Relaxed crystal structures

CClF3 (Cmc21), relaxed in rev-vdW-DF2:
{"group": "Cmc2_1", "cell": {"a": 7.244, "b": 5.583, "c": 8.4}, "sites": [["C", "4a", 0, 0.1526, 0], ["Cl", "4a", 0, 0.3605, 0.1587], ["F", "4a", 0, 0.9278, 0.056], ["F", "8b", 0.1503, 0.1833, 0.9086]]}

CNCl (Pmmn), relaxed in rev-vdW-DF2:
{"group": "Pmmn", "origin": 2, "cell": {"a": 5.484, "b": 3.831, "c": 5.666}, "sites": [["Cl", "2a", 0.25, 0.25, 0.1483], ["C", "2a", 0.25, 0.25, 0.4345], ["N", "2a", 0.25, 0.25, 0.6405]]}

CClOF3 (Cm), relaxed in rev-vdW-DF2:
{"group": "Cm", "cell": {"a": 6.62, "b": 6.589, "c": 5.877, "beta": 119.7}, "sites": [["C", "2a", 0, 0, 0], ["O", "2a", -0.024, 0, 0.2204], ["Cl", "2a", 0.2418, 0, 0.5013], ["F", "2a", 0.7821, 0, 0.7972], ["F", "4b", 0.1126, 0.1652, 0.9846]]}

CBrCl3 (R3m), relaxed in rev-vdW-DF2:
{"group": "R3m", "cell": {"a": 9.177, "c": 5.867}, "sites": [["C", "3a", 0, 0, 0], ["Br", "3a", 0, 0, 0.3368], ["Cl", "9b", 0.1056, 0.8944, 0.9013]]}

CCl4 (I-43m), relaxed in rev-vdW-DF2:
{"group": "I-43m", "cell": {"a": 6.482}, "sites": [["C", "2a", 0, 0, 0], ["Cl", "8c", 0.1587, 0.1587, 0.1587]]}

(CF4)(ClF) (R3m), relaxed in rev-vdW-DF2:
{"group": "R3m", "cell": {"a": 6.393, "c": 10.202}, "sites": [["C", "3a", 0, 0, 0], ["F", "3a", 0, 0, 0.1309], ["Cl", "3a", 0, 0, 0.5106], ["F", "3a", 0, 0, 0.673], ["F", "9b", 0.1138, 0.8862, 0.9561]]}

(CF4)(ClF) (R3m), relaxed in r2SCAN+rVV10:
{"group": "R3m", "cell": {"a": 6.107, "c": 10.036}, "sites": [["C", "3a", 0, 0, 0], ["F", "3a", 0, 0, 0.1317], ["Cl", "3a", 0, 0, 0.5143], ["F", "3a", 0, 0, 0.6776], ["F", "9b", 0.1181, 0.8819, 0.9556]]}
